Relaxed structures: LaOCl on PtS2

In the stack, the two sheets are strained by up to about 3% to share a cell.

The stack (Cl20La20O20Pt15S30), relaxed in r2SCAN+rVV10:
105
Lattice="12.6612 0 0 -0.2455 12.6588 0 0 0 25.1974" pbc="T T F"
S 7.321 0.262 6.991
S 3.928 1.109 6.988
S 0.534 1.959 6.986
S 9.803 2.807 6.986
S 6.411 3.65 6.984
S 3.016 4.495 6.982
S 12.283 5.34 6.986
S 8.89 6.183 6.988
S 5.496 7.028 6.993
S 2.105 7.872 7.001
S 11.376 8.714 7.003
S 7.984 9.557 7.004
S 4.592 10.399 7.006
S 1.201 11.237 7
S 10.468 12.078 6.993
Pt 0.001 0.001 8.243
Pt 9.27 0.844 8.238
Pt 5.879 1.687 8.236
Pt 2.485 2.532 8.235
Pt 11.753 3.378 8.238
Pt 8.359 4.221 8.24
Pt 4.965 5.063 8.237
Pt 1.572 5.906 8.241
Pt 10.839 6.75 8.245
Pt 7.447 7.594 8.247
Pt 4.056 8.438 8.256
Pt 0.664 9.282 8.261
Pt 9.933 10.126 8.26
Pt 6.54 10.971 8.261
Pt 3.148 11.816 8.255
S 1.946 0.586 9.492
S 11.22 1.425 9.48
S 7.834 2.263 9.483
S 4.442 3.099 9.484
S 1.046 3.941 9.493
S 10.306 4.787 9.499
S 6.907 5.631 9.496
S 3.514 6.471 9.495
S 0.123 7.313 9.5
S 9.397 8.16 9.503
S 6.009 9.006 9.512
S 2.617 9.855 9.516
S 11.883 10.703 9.514
S 8.49 11.549 9.511
S 5.095 12.398 9.506
Cl 11.054 0.788 12.837
Cl 7.218 2.065 12.838
Cl 3.394 3.339 12.82
Cl 12.245 4.605 12.806
Cl 8.438 5.87 12.805
Cl 4.618 7.139 12.814
Cl 0.788 8.41 12.815
Cl 9.621 9.672 12.81
Cl 5.8 10.926 12.809
Cl 1.979 12.18 12.822
La 4.73 0.801 14.244
La 0.907 2.069 14.245
La 9.745 3.337 14.245
La 5.922 4.602 14.244
La 2.098 5.867 14.243
La 10.937 7.133 14.241
La 7.114 8.399 14.24
La 3.291 9.665 14.239
La 12.13 10.928 14.24
La 8.307 12.193 14.242
O 0.312 0.17 15.5
O 6.641 0.169 15.494
O 2.819 1.436 15.493
O 9.149 1.437 15.5
O 5.326 2.703 15.501
O 11.658 2.704 15.492
O 1.503 3.969 15.501
O 7.835 3.97 15.492
O 4.012 5.235 15.492
O 10.342 5.234 15.5
O 0.189 6.5 15.491
O 6.52 6.5 15.499
O 2.697 7.765 15.499
O 9.027 7.766 15.492
O 5.205 9.032 15.493
O 11.535 9.031 15.499
O 1.381 10.297 15.495
O 7.712 10.297 15.5
O 3.89 11.563 15.5
O 10.219 11.562 15.495
La 11.06 0.802 16.749
La 7.238 2.068 16.749
La 12.253 4.601 16.75
La 4.607 7.134 16.75
La 0.784 8.399 16.749
La 3.415 3.335 16.751
La 8.43 5.868 16.751
La 9.623 9.664 16.75
La 5.799 10.93 16.751
La 1.976 12.195 16.75
Cl 4.727 0.803 18.187
Cl 0.904 2.069 18.187
Cl 9.743 3.335 18.187
Cl 5.92 4.6 18.187
Cl 2.097 5.866 18.187
Cl 10.935 7.132 18.187
Cl 7.112 8.398 18.187
Cl 3.289 9.663 18.188
Cl 12.127 10.93 18.188
Cl 8.305 12.196 18.187
